Relaxed crystal structures

Li7NbO6 (R3), relaxed in r2SCAN+rVV10:
{"group": "R3", "cell": {"a": 5.511, "c": 14.55}, "sites": [["Li", "3a", 0, 0, 0], ["Li", "9b", 0.0071, 0.3887, 0.4611], ["Li", "9b", 0.0155, 0.7284, 0.5638], ["Nb", "3a", 0, 0, 0.3468], ["O", "9b", 0.0483, 0.6772, 0.094], ["O", "9b", 0.0544, 0.3528, 0.9312]]}

Li7NbO6 (P1), relaxed in r2SCAN+rVV10:
{"group": "P1", "cell": {"a": 5.912, "b": 5.935, "c": 5.812, "alpha": 53.56, "beta": 54.5, "gamma": 53.95}, "sites": [["Nb", "1a", 0, 0, 0], ["Li", "1a", 0.3618, 0.3398, 0.311], ["Li", "1a", 0.6545, 0.6251, 0.6886], ["Li", "1a", 0.17, 0.4618, 0.7596], ["Li", "1a", 0.7605, 0.1003, 0.527], ["Li", "1a", 0.5107, 0.794, 0.0829], ["Li", "1a", 0.9104, 0.4985, 0.2283], ["Li", "1a", 0.2549, 0.8985, 0.4984], ["O", "1a", 0.7814, 0.3841, 0.0789], ["O", "1a", 0.1142, 0.7763, 0.3737], ["O", "1a", 0.3868, 0.0729, 0.7513], ["O", "1a", 0.2326, 0.6236, 0.9192], ["O", "1a", 0.9349, 0.2309, 0.6079], ["O", "1a", 0.6446, 0.8914, 0.2427]]}

Mg2V2O7 (C2/c), relaxed in r2SCAN+rVV10:
{"group": "C2/c", "cell": {"a": 7.365, "b": 8.272, "c": 10.088, "beta": 111.61}, "sites": [["Mg", "8f", 0.1823, 0.0728, 0.4809], ["V", "8f", 0.2478, 0.2575, 0.794], ["O", "4e", 0, 0.6887, 0.25], ["O", "8f", 0.1107, 0.091, 0.1055], ["O", "8f", 0.2132, 0.2653, 0.362], ["O", "8f", 0.2061, 0.4125, 0.1126]]}
